Relaxed structures: Sc2Se2Te

In Sc2Se2Te, a fraction x of the Sc atoms was replaced by Ga. Every composition used one cell of 10 atoms with 4 of these sites, and the atoms and the lattice relaxed.

Sc2Se2Te (started in Immm), relaxed in BEEF-vdW (VASP):
{"group": "C2/m", "cell": {"a": 6.739, "b": 12.722, "c": 4.001, "beta": 126.41}, "sites": [["Sc", "4g", 0, 0.1686, 0], ["Se", "4h", 0, 0.3128, 0.5], ["Te", "2c", 0, 0, 0.5]]}

Sc2Se2Te (Immm), relaxed in rev-vdW-DF2 (CP2K):
{"group": "Immm", "cell": {"a": 3.949, "b": 5.382, "c": 12.449}, "sites": [["Sc", "4i", 0, 0, 0.17], ["Se", "4j", 0, 0.5, 0.182], ["Te", "2b", 0, 0.5, 0.5]]}

Sc3GaSe4Te2 (C2), unstable to distortion according to a learned potential, relaxed in BEEF-vdW (VASP):
{"group": "C2", "cell": {"a": 6.762, "b": 12.687, "c": 6.763, "beta": 107.97}, "sites": [["Ga", "2b", 0, 0.6744, 0.5], ["Sc", "2a", 0, 0.167, 0], ["Sc", "2a", 0, 0.8328, 0], ["Sc", "2b", 0, 0.3288, 0.5], ["Se", "4c", 0.2388, 0.8096, 0.7399], ["Se", "4c", 0.2484, 0.188, 0.7531], ["Te", "4c", 0.231, 0.5009, 0.7571]]}

Sc3GaSe4Te2 (C2), unstable to distortion according to a learned potential, relaxed in r2SCAN (VASP):
{"group": "C2", "cell": {"a": 6.68, "b": 12.62, "c": 6.675, "beta": 107.56}, "sites": [["Ga", "2b", 0, 0.6728, 0.5], ["Sc", "2a", 0, 0.1657, 0], ["Sc", "2a", 0, 0.8351, 0], ["Sc", "2b", 0, 0.3298, 0.5], ["Se", "4c", 0.2374, 0.8072, 0.7385], ["Se", "4c", 0.2485, 0.6889, 0.2487], ["Te", "4c", 0.2307, 0.5022, 0.7542]]}

Sc3GaSe4Te2 (C2), unstable to distortion according to a learned potential, relaxed in rev-vdW-DF2 (CP2K):
{"group": "C2", "cell": {"a": 6.695, "b": 12.428, "c": 6.705, "beta": 108.12}, "sites": [["Ga", "2b", 0, 0.6758, 0.5], ["Sc", "2a", 0, 0.1684, 0], ["Sc", "2a", 0, 0.8314, 0], ["Sc", "2b", 0, 0.3277, 0.5], ["Se", "4c", 0.2399, 0.8151, 0.7409], ["Se", "4c", 0.2482, 0.183, 0.752], ["Te", "4c", 0.2296, 0.5002, 0.7611]]}

ScGaSe2Te (Imm2), relaxed in PBEsol (our DFT code):
{"group": "Imm2", "cell": {"a": 3.812, "b": 5.345, "c": 12.432}, "sites": [["Ga", "2a", 0, 0, 0.1716], ["Sc", "2a", 0, 0, 0.8305], ["Se", "2b", 0, 0.5, 0.1834], ["Se", "2b", 0, 0.5, 0.8099], ["Te", "2b", 0, 0.5, 0.5047]]}

ScGaSe2Te (Imm2), relaxed in WC (GPAW):
{"group": "Imm2", "cell": {"a": 3.813, "b": 5.348, "c": 12.412}, "sites": [["Ga", "2a", 0, 0, 0.1714], ["Sc", "2a", 0, 0, 0.8302], ["Se", "2b", 0, 0.5, 0.1828], ["Se", "2b", 0, 0.5, 0.8111], ["Te", "2b", 0, 0.5, 0.5045]]}

ScGaSe2Te (started in Imm2), relaxed in BEEF-vdW (VASP):
{"group": "C2", "cell": {"a": 6.737, "b": 12.664, "c": 3.909, "beta": 125.45}, "sites": [["Ga", "2a", 0, 0.8276, 0], ["Sc", "2a", 0, 0.1704, 0], ["Se", "2b", 0, 0.3147, 0.5], ["Se", "2b", 0, 0.6904, 0.5], ["Te", "2b", 0, 0.9969, 0.5]]}

ScGaSe2Te (Imm2), relaxed in r2SCAN (VASP):
{"group": "Imm2", "cell": {"a": 3.882, "b": 5.374, "c": 12.594}, "sites": [["Ga", "2a", 0, 0, 0.8317], ["Sc", "2a", 0, 0, 0.1669], ["Se", "2b", 0, 0.5, 0.1957], ["Se", "2b", 0, 0.5, 0.812], ["Te", "2b", 0, 0.5, 0.4936]]}

ScGaSe2Te (started in Imm2), relaxed in rev-vdW-DF2 (CP2K):
{"group": "C2", "cell": {"a": 6.682, "b": 12.417, "c": 3.855, "beta": 125.23}, "sites": [["Ga", "2a", 0, 0.1765, 0], ["Sc", "2a", 0, 0.8265, 0], ["Se", "2b", 0, 0.3179, 0.5], ["Se", "2b", 0, 0.6783, 0.5], ["Te", "2b", 0, 0.0009, 0.5]]}

ScGa3Se4Te2 (C2), unstable to distortion according to a learned potential, relaxed in BEEF-vdW (VASP):
{"group": "C2", "cell": {"a": 6.821, "b": 12.551, "c": 6.846, "beta": 112.87}, "sites": [["Ga", "2a", 0, 0.1803, 0], ["Ga", "2b", 0, 0.3213, 0.5], ["Ga", "2b", 0, 0.6807, 0.5], ["Sc", "2a", 0, 0.8215, 0], ["Se", "4c", 0.2424, 0.1811, 0.7368], ["Se", "4c", 0.2449, 0.8148, 0.7554], ["Te", "4c", 0.2422, 0.5022, 0.7586]]}

ScGa3Se4Te2 (C2), unstable to distortion according to a learned potential, relaxed in r2SCAN (VASP):
{"group": "C2", "cell": {"a": 6.662, "b": 12.362, "c": 6.663, "beta": 110.58}, "sites": [["Ga", "2a", 0, 0.1749, 0], ["Ga", "2b", 0, 0.3236, 0.5], ["Ga", "2b", 0, 0.673, 0.5], ["Sc", "2a", 0, 0.8308, 0], ["Se", "4c", 0.2399, 0.1861, 0.7402], ["Se", "4c", 0.2471, 0.8092, 0.7487], ["Te", "4c", 0.2301, 0.5036, 0.7562]]}

ScGa3Se4Te2 (C2), unstable to distortion according to a learned potential, relaxed in rev-vdW-DF2 (CP2K):
{"group": "C2", "cell": {"a": 6.741, "b": 12.028, "c": 6.75, "beta": 111.26}, "sites": [["Ga", "2a", 0, 0.1878, 0], ["Ga", "2b", 0, 0.3254, 0.5], ["Ga", "2b", 0, 0.6748, 0.5], ["Sc", "2a", 0, 0.8167, 0], ["Se", "4c", 0.232, 0.1725, 0.7387], ["Se", "4c", 0.2348, 0.8243, 0.745], ["Te", "4c", 0.2202, 0.5008, 0.7836]]}

Ga2Se2Te (C2/m), relaxed in PBEsol (our DFT code):
{"group": "C2/m", "cell": {"a": 6.631, "b": 11.711, "c": 3.67, "beta": 123.44}, "sites": [["Ga", "4g", 0, 0.1831, 0], ["Se", "4h", 0, 0.3257, 0.5], ["Te", "2c", 0, 0, 0.5]]}

Ga2Se2Te (C2/m), relaxed in WC (GPAW):
{"group": "C2/m", "cell": {"a": 6.619, "b": 11.589, "c": 3.688, "beta": 123.66}, "sites": [["Ga", "4g", 0, 0.1843, 0], ["Se", "4h", 0, 0.33, 0.5], ["Te", "2c", 0, 0, 0.5]]}

Ga2Se2Te (C2/m), relaxed in BEEF-vdW (VASP):
{"group": "C2/m", "cell": {"a": 6.899, "b": 12.119, "c": 3.744, "beta": 122.83}, "sites": [["Ga", "4g", 0, 0.1823, 0], ["Se", "4h", 0, 0.32, 0.5], ["Te", "2c", 0, 0, 0.5]]}

Ga2Se2Te (C2/m), relaxed in r2SCAN (VASP):
{"group": "C2/m", "cell": {"a": 6.712, "b": 12.066, "c": 3.692, "beta": 123.33}, "sites": [["Ga", "4g", 0, 0.179, 0], ["Se", "4h", 0, 0.3158, 0.5], ["Te", "2c", 0, 0, 0.5]]}

Ga2Se2Te (C2/m), relaxed in rev-vdW-DF2 (CP2K):
{"group": "C2/m", "cell": {"a": 6.776, "b": 11.692, "c": 3.753, "beta": 123.45}, "sites": [["Ga", "4g", 0, 0.1872, 0], ["Se", "4h", 0, 0.3321, 0.5], ["Te", "2c", 0, 0, 0.5]]}
